Relaxed structures: MgI2 on CdI2

In the stack, the two sheets are strained by up to about 3% to share a cell.

The stack (Cd7I28Mg7), relaxed in r2SCAN+rVV10:
42
Lattice="11.1239 0 0 -5.5619 9.6336 0 0 0 24.6355" pbc="T T F"
I 4.769 0.917 6.98
I 0.793 2.296 6.977
I 7.946 3.672 6.98
I 3.971 5.044 6.979
I 0.002 6.423 6.978
I -3.971 7.799 6.977
I 3.178 9.174 6.978
Cd 0 0.002 8.72
Cd 7.15 1.377 8.726
Cd 3.18 2.755 8.725
Cd -0.792 4.131 8.725
Cd 6.357 5.503 8.723
Cd 2.38 6.881 8.723
Cd -1.587 8.255 8.723
I 2.378 0.472 10.451
I 9.523 1.829 10.465
I 5.565 3.212 10.481
I 1.585 4.587 10.48
I -2.374 5.971 10.47
I 4.776 7.329 10.45
I 0.795 8.715 10.478
I 6.67 1.09 14.294
I -0.472 2.469 14.308
I 3.487 3.84 14.295
I 7.451 5.211 14.302
I 0.308 6.592 14.292
I 4.274 7.978 14.323
I -2.862 9.334 14.322
Mg 0.312 0.165 15.967
Mg 4.291 1.552 15.965
Mg 8.264 2.918 15.964
Mg 1.097 4.302 15.964
Mg 5.075 5.665 15.967
Mg -2.084 7.055 15.963
Mg 1.896 8.426 15.971
I 9.049 0.631 17.622
I 1.901 2.005 17.618
I 5.874 3.381 17.622
I -1.282 4.759 17.62
I 2.693 6.132 17.62
I 6.665 7.507 17.623
I -0.482 8.886 17.621
